Relaxed crystal structures

Co3InSn2 (P6/mmm), relaxed in r2SCAN+rVV10:
{"group": "P6/mmm", "cell": {"a": 5.282, "c": 4.209}, "sites": [["Co", "3f", 0.5, 0, 0], ["In", "1a", 0, 0, 0], ["Sn", "2d", "1/3", "2/3", 0.5]]}

HoNiIn5 (P4/mmm), relaxed in r2SCAN+rVV10:
{"group": "P4/mmm", "cell": {"a": 4.544, "c": 7.355}, "sites": [["Ho", "1a", 0, 0, 0], ["Ni", "1b", 0, 0, 0.5], ["In", "1c", 0.5, 0.5, 0], ["In", "4i", 0, 0.5, 0.3036]]}

HoZnIn5 (P4/mmm), relaxed in r2SCAN+rVV10:
{"group": "P4/mmm", "cell": {"a": 4.72, "c": 7.432}, "sites": [["Ho", "1a", 0, 0, 0], ["Zn", "1b", 0, 0, 0.5], ["In", "1c", 0.5, 0.5, 0], ["In", "4i", 0, 0.5, 0.2945]]}

RbHg2In4 (Cmmm), relaxed in r2SCAN+rVV10:
{"group": "Cmmm", "cell": {"a": 4.749, "b": 18.022, "c": 4.606}, "sites": [["Rb", "2a", 0, 0, 0], ["Hg", "4j", 0, 0.4203, 0.5], ["In", "4i", 0, 0.31, 0], ["In", "4j", 0, 0.184, 0.5]]}

RbHg2In4 (I4/mmm), relaxed in r2SCAN+rVV10:
{"group": "I4/mmm", "cell": {"a": 8.307, "c": 5.645}, "sites": [["Rb", "2a", 0, 0, 0], ["Hg", "4d", 0, 0.5, 0.25], ["In", "8h", 0.3089, 0.3089, 0]]}

Pd7InAs2 (I4/mmm), relaxed in r2SCAN+rVV10:
{"group": "I4/mmm", "cell": {"a": 4.01, "c": 20.136}, "sites": [["Pd", "2a", 0, 0, 0], ["Pd", "4d", 0, 0.5, 0.25], ["Pd", "8g", 0, 0.5, 0.1001], ["In", "2b", 0, 0, 0.5], ["As", "4e", 0, 0, 0.1717]]}

Pd7InGa2 (I4/mmm), relaxed in r2SCAN+rVV10:
{"group": "I4/mmm", "cell": {"a": 4.057, "c": 19.396}, "sites": [["Pd", "2a", 0, 0, 0], ["Pd", "4d", 0, 0.5, 0.25], ["Pd", "8g", 0, 0.5, 0.0999], ["In", "2b", 0, 0, 0.5], ["Ga", "4e", 0, 0, 0.1746]]}

Ni7InAs2 (I4/mmm), relaxed in r2SCAN+rVV10:
{"group": "I4/mmm", "cell": {"a": 3.723, "c": 18.485}, "sites": [["Ni", "2a", 0, 0, 0], ["Ni", "4d", 0, 0.5, 0.25], ["Ni", "8g", 0, 0.5, 0.0998], ["In", "2b", 0, 0, 0.5], ["As", "4e", 0, 0, 0.1726]]}
